Relaxed crystal structures

SrZn2Sn2 (P21/m), relaxed in r2SCAN:
{"group": "P2_1/m", "cell": {"a": 4.684, "b": 4.593, "c": 11.295, "beta": 90.91}, "sites": [["Sr", "2e", 0.2346, 0.25, 0.2456], ["Zn", "2e", 0.2486, 0.25, 0.6377], ["Zn", "2e", 0.7874, 0.25, 0.9987], ["Sn", "2e", 0.2871, 0.25, 0.8697], ["Sn", "2e", 0.7458, 0.25, 0.5017]]}

La2Sn2Te (Amm2), relaxed in r2SCAN:
{"group": "Amm2", "cell": {"a": 4.473, "b": 4.613, "c": 31.127}, "sites": [["La", "2a", 0, 0, 0.0853], ["La", "2b", 0.5, 0, 0.1957], ["La", "2a", 0, 0, 0.7889], ["La", "2b", 0.5, 0, 0.4176], ["Sn", "2a", 0, 0, 0.5058], ["Sn", "2b", 0.5, 0, 0.0008], ["Sn", "2b", 0.5, 0, 0.6131], ["Sn", "2a", 0, 0, 0.6788], ["Te", "2b", 0.5, 0, 0.3009], ["Te", "2a", 0, 0, 0.8917]]}

La2Sn2Te (I4/mmm), relaxed in r2SCAN:
{"group": "I4/mmm", "cell": {"a": 4.692, "c": 28.879}, "sites": [["La", "4e", 0, 0, 0.0811], ["La", "4e", 0, 0, 0.3108], ["Sn", "4c", 0, 0.5, 0], ["Sn", "4e", 0, 0, 0.4193], ["Te", "4e", 0, 0, 0.1961]]}

La2Sn2Te (I4/mmm), relaxed in BEEF-vdW:
{"group": "I4/mmm", "cell": {"a": 4.72, "c": 29.067}, "sites": [["La", "4e", 0, 0, 0.0815], ["La", "4e", 0, 0, 0.3102], ["Sn", "4c", 0, 0.5, 0], ["Sn", "4e", 0, 0, 0.4189], ["Te", "4e", 0, 0, 0.1962]]}

Y2Sn2Te (Amm2), relaxed in r2SCAN:
{"group": "Amm2", "cell": {"a": 4.253, "b": 4.239, "c": 33.194}, "sites": [["Y", "2a", 0, 0, 0.0853], ["Y", "2b", 0.5, 0, 0.2429], ["Y", "2a", 0, 0, 0.8082], ["Y", "2b", 0.5, 0, 0.4359], ["Sn", "2a", 0, 0, 0.5158], ["Sn", "2b", 0.5, 0, 0.0115], ["Sn", "2b", 0.5, 0, 0.1563], ["Sn", "2a", 0, 0, 0.7058], ["Te", "2b", 0.5, 0, 0.3325], ["Te", "2a", 0, 0, 0.9059]]}

Y2Sn2Te (Amm2), relaxed in r2SCAN:
{"group": "Amm2", "cell": {"a": 4.285, "b": 4.375, "c": 29.986}, "sites": [["Y", "2a", 0, 0, 0.0853], ["Y", "2b", 0.5, 0, 0.1916], ["Y", "2a", 0, 0, 0.7817], ["Y", "2b", 0.5, 0, 0.4186], ["Sn", "2a", 0, 0, 0.5028], ["Sn", "2b", 0.5, 0, 0.0016], ["Sn", "2b", 0.5, 0, 0.6063], ["Sn", "2a", 0, 0, 0.6772], ["Te", "2b", 0.5, 0, 0.2951], ["Te", "2a", 0, 0, 0.8856]]}

Sr2Sn2Te (R-3m), relaxed in r2SCAN:
{"group": "R-3m", "cell": {"a": 4.634, "c": 28.018}, "sites": [["Sr", "6c", 0, 0, 0.4034], ["Sn", "6c", 0, 0, 0.1883], ["Te", "3a", 0, 0, 0]]}

Ba2Sn2Te (R-3m), relaxed in r2SCAN:
{"group": "R-3m", "cell": {"a": 4.792, "c": 29.276}, "sites": [["Ba", "6c", 0, 0, 0.4052], ["Sn", "6c", 0, 0, 0.1862], ["Te", "3a", 0, 0, 0]]}

Ba2Sn2Te (R-3m), relaxed in r2SCAN:
{"group": "R-3m", "cell": {"a": 4.799, "c": 58.46}, "sites": [["Ba", "3a", 0, 0, 0], ["Ba", "3b", 0, 0, 0.5], ["Ba", "6c", 0, 0, 0.4055], ["Sn", "6c", 0, 0, 0.1097], ["Sn", "6c", 0, 0, 0.2041], ["Te", "6c", 0, 0, 0.2972]]}

Ba2Sn2Te (I4/mmm), relaxed in r2SCAN:
{"group": "I4/mmm", "cell": {"a": 4.96, "c": 31.315}, "sites": [["Ba", "4e", 0, 0, 0.0843], ["Ba", "4e", 0, 0, 0.3076], ["Sn", "4c", 0, 0.5, 0], ["Sn", "4e", 0, 0, 0.4329], ["Te", "4e", 0, 0, 0.1956]]}
